Relaxed crystal structures

NbPo3 (Cmcm), relaxed in r2SCAN+rVV10:
{"group": "Cmcm", "cell": {"a": 3.726, "b": 13.91, "c": 9.079}, "sites": [["Nb", "4c", 0, 0.2355, 0.25], ["Po", "4c", 0, 0.577, 0.25], ["Po", "8f", 0, 0.1483, 0.5664]]}

TaNbPo6 (Amm2), relaxed in r2SCAN+rVV10:
{"group": "Amm2", "cell": {"a": 9.086, "b": 3.725, "c": 13.924}, "sites": [["Nb", "2a", 0, 0, 0.2355], ["Ta", "2b", 0.5, 0, 0.7649], ["Po", "2a", 0, 0, 0.5772], ["Po", "2b", 0.5, 0, 0.4222], ["Po", "4c", 0.3171, 0, 0.149], ["Po", "4c", 0.1833, 0, 0.8521]]}

TaNbPo4Te2 (Amm2), relaxed in r2SCAN+rVV10:
{"group": "Amm2", "cell": {"a": 9.106, "b": 3.672, "c": 13.716}, "sites": [["Nb", "2a", 0, 0, 0.234], ["Ta", "2b", 0.5, 0, 0.767], ["Te", "2a", 0, 0, 0.5821], ["Te", "2b", 0.5, 0, 0.4178], ["Po", "4c", 0.3174, 0, 0.1468], ["Po", "4c", 0.1824, 0, 0.8553]]}

Lu3NbOs4 (Im-3m), relaxed in r2SCAN+rVV10:
{"group": "Im-3m", "cell": {"a": 6.525}, "sites": [["Nb", "2a", 0, 0, 0], ["Lu", "6b", 0, 0.5, 0.5], ["Os", "8c", 0.25, 0.25, 0.25]]}

HfNbRe2 (Fm-3m), relaxed in r2SCAN+rVV10:
{"group": "Fm-3m", "cell": {"a": 6.43}, "sites": [["Nb", "4a", 0, 0, 0], ["Hf", "4b", 0.5, 0.5, 0.5], ["Re", "8c", 0.25, 0.25, 0.25]]}

Hf3NbRe3Os (P4mm), relaxed in r2SCAN+rVV10:
{"group": "P4mm", "cell": {"a": 3.226, "c": 12.961}, "sites": [["Nb", "1a", 0, 0, 0], ["Hf", "1a", 0, 0, 0.2494], ["Hf", "1a", 0, 0, 0.5006], ["Hf", "1a", 0, 0, 0.7512], ["Re", "1b", 0.5, 0.5, 0.1193], ["Re", "1b", 0.5, 0.5, 0.3745], ["Os", "1b", 0.5, 0.5, 0.6276], ["Re", "1b", 0.5, 0.5, 0.8806]]}

Lu3NbOs4 (P4/mmm), relaxed in r2SCAN+rVV10:
{"group": "P4/mmm", "cell": {"a": 3.243, "c": 13.32}, "sites": [["Nb", "1a", 0, 0, 0], ["Lu", "2g", 0, 0, 0.2491], ["Lu", "1b", 0, 0, 0.5], ["Os", "2h", 0.5, 0.5, 0.1119], ["Os", "2h", 0.5, 0.5, 0.3722]]}

TaNbTe6 (Amm2), relaxed in r2SCAN+rVV10:
{"group": "Amm2", "cell": {"a": 8.713, "b": 3.641, "c": 13.541}, "sites": [["Nb", "2a", 0, 0, 0.238], ["Ta", "2b", 0.5, 0, 0.762], ["Te", "2a", 0, 0, 0.5808], ["Te", "2b", 0.5, 0, 0.4182], ["Te", "4c", 0.3162, 0, 0.1489], ["Te", "4c", 0.1851, 0, 0.8509]]}

Tl2NbI5 (P4/mmm), relaxed in r2SCAN+rVV10:
{"group": "P4/mmm", "cell": {"a": 7.861, "c": 5.505}, "sites": [["Nb", "1a", 0, 0, 0], ["I", "1b", 0, 0, 0.5], ["I", "4j", 0.2548, 0.2548, 0], ["Tl", "2e", 0, 0.5, 0.5]]}
